Relaxed structures from a DFT study of cyclo[CCCH2CHCCCHCH2] adsorbed on Ir(211)

They can include metastable forms and reference structures, such as a clean host or a free molecule. Learned potentials proposed many of the starting structures, and made any amorphous part.

A slab (C8H6Ir72), relaxed in rev-vdW-DF2 with the first 36 atoms held:
86
Lattice="10.5678 0 0 -2.1136 10.3543 0 0 0 25" pbc="T T F"
Ir 9.511 0.863 6
Ir 7.397 2.589 6
Ir 5.284 4.314 6
Ir 3.17 6.04 6
Ir 1.057 7.766 6
Ir -1.057 9.492 6
Ir 3.523 0 6.788
Ir 1.409 1.726 6.788
Ir -0.705 3.451 6.788
Ir 7.75 5.177 6.788
Ir 5.636 6.903 6.788
Ir 3.523 8.629 6.788
Ir 5.988 0.863 7.575
Ir 3.875 2.589 7.575
Ir 1.761 4.314 7.575
Ir -0.352 6.04 7.575
Ir 8.102 7.766 7.575
Ir 5.988 9.492 7.575
Ir 0 0 8.363
Ir 8.454 1.726 8.363
Ir 6.341 3.451 8.363
Ir 4.227 5.177 8.363
Ir 2.114 6.903 8.363
Ir 0 8.629 8.363
Ir 2.466 0.863 9.151
Ir 0.352 2.589 9.151
Ir 8.806 4.314 9.151
Ir 6.693 6.04 9.151
Ir 4.579 7.766 9.151
Ir 2.466 9.492 9.151
Ir 7.045 0 9.938
Ir 4.932 1.726 9.938
Ir 2.818 3.451 9.938
Ir 0.705 5.177 9.938
Ir -1.409 6.903 9.938
Ir 7.045 8.629 9.938
Ir 9.5 0.852 10.725
Ir 7.39 2.58 10.727
Ir 5.276 4.301 10.725
Ir 3.168 6.019 10.711
Ir 1.041 7.746 10.708
Ir -1.077 9.485 10.711
Ir 1.4 1.7 11.489
Ir 9.857 3.434 11.461
Ir 7.734 5.168 11.461
Ir 5.612 6.889 11.489
Ir 3.505 8.577 11.466
Ir 1.362 10.327 11.466
Ir 6.011 0.891 12.232
Ir -0.354 6.037 12.231
Ir 3.885 2.581 12.268
Ir 1.769 4.313 12.26
Ir 8.1 7.773 12.26
Ir 5.979 9.5 12.268
Ir 8.463 1.738 13.142
Ir 6.351 3.462 13.142
Ir 4.221 5.163 13.126
Ir 8.441 10.345 13.126
Ir 2.116 6.91 13.185
Ir 0.007 8.633 13.185
Ir 2.503 9.537 13.704
Ir 0.349 2.566 13.799
Ir 8.8 4.306 13.805
Ir 6.672 6.032 13.799
Ir 2.422 0.846 13.939
Ir 4.572 7.719 13.939
Ir 4.88 1.691 14.545
Ir 2.765 3.415 14.515
Ir 0.661 5.139 14.501
Ir 9.13 6.852 14.501
Ir 7.02 8.57 14.515
Ir 4.908 10.297 14.545
C 1.391 7.014 15.172
C 0.253 7.943 15.172
C 4.373 0.018 15.699
C 3.37 9.465 15.699
C 3.635 8.025 15.936
C 0.795 10.344 15.936
C 2.477 7.057 16.235
C 0.079 9.016 16.235
H 2.921 6.053 16.33
H -0.994 9.251 16.33
H 2.581 0.774 16.634
H 4.468 7.861 16.635
H 2.035 7.31 17.22
H 0.414 8.634 17.22

A slab (C8H6Ir72), relaxed in rev-vdW-DF2 with the first 36 atoms held:
86
Lattice="10.5678 0 0 -2.1136 10.3543 0 0 0 25" pbc="T T F"
Ir 9.511 0.863 6
Ir 7.397 2.589 6
Ir 5.284 4.314 6
Ir 3.17 6.04 6
Ir 1.057 7.766 6
Ir -1.057 9.492 6
Ir 3.523 0 6.788
Ir 1.409 1.726 6.788
Ir -0.705 3.451 6.788
Ir 7.75 5.177 6.788
Ir 5.636 6.903 6.788
Ir 3.523 8.629 6.788
Ir 5.988 0.863 7.575
Ir 3.875 2.589 7.575
Ir 1.761 4.314 7.575
Ir -0.352 6.04 7.575
Ir 8.102 7.766 7.575
Ir 5.988 9.492 7.575
Ir 0 0 8.363
Ir 8.454 1.726 8.363
Ir 6.341 3.451 8.363
Ir 4.227 5.177 8.363
Ir 2.114 6.903 8.363
Ir 0 8.629 8.363
Ir 2.466 0.863 9.151
Ir 0.352 2.589 9.151
Ir 8.806 4.314 9.151
Ir 6.693 6.04 9.151
Ir 4.579 7.766 9.151
Ir 2.466 9.492 9.151
Ir 7.045 0 9.938
Ir 4.932 1.726 9.938
Ir 2.818 3.451 9.938
Ir 0.705 5.177 9.938
Ir -1.409 6.903 9.938
Ir 7.045 8.629 9.938
Ir 9.498 0.844 10.721
Ir 7.385 2.571 10.723
Ir 5.271 4.29 10.724
Ir 3.163 6.023 10.719
Ir 1.046 7.747 10.71
Ir -1.071 9.476 10.715
Ir 1.386 1.712 11.474
Ir 9.847 3.423 11.503
Ir 7.737 5.156 11.464
Ir 5.632 6.882 11.454
Ir 3.512 8.609 11.451
Ir 1.383 10.33 11.457
Ir 8.114 7.762 12.249
Ir 5.989 0.873 12.261
Ir 3.854 2.617 12.3
Ir 1.768 4.326 12.268
Ir -0.348 6.043 12.262
Ir 6.003 9.491 12.261
Ir 8.456 1.709 13.14
Ir 6.341 3.459 13.138
Ir 4.241 5.189 13.131
Ir 2.126 6.902 13.107
Ir -0.002 8.607 13.132
Ir -2.103 10.331 13.137
Ir 2.476 0.788 13.755
Ir 0.34 2.511 13.843
Ir 6.679 6.042 13.775
Ir 4.576 7.761 13.777
Ir 2.471 9.467 13.774
Ir 8.742 4.277 13.862
Ir 4.893 1.626 14.51
Ir 0.654 5.266 14.549
Ir 6.999 8.561 14.505
Ir 4.88 10.288 14.502
Ir 9.085 6.901 14.602
Ir 2.905 3.307 14.667
C 9.361 4.349 15.776
C 0.213 2.334 16.038
C 1.421 3.098 15.989
C 1.88 4.392 16.113
C -0.834 5.667 16.114
H 0.279 1.265 16.265
H 8.679 2.449 16.494
C 1.494 5.708 16.505
H 2.256 6.492 16.495
C 9.569 3.091 16.59
C 0.163 5.982 17.234
H 0.115 7.038 17.529
H 9.706 3.326 17.662
H 0.013 5.362 18.134
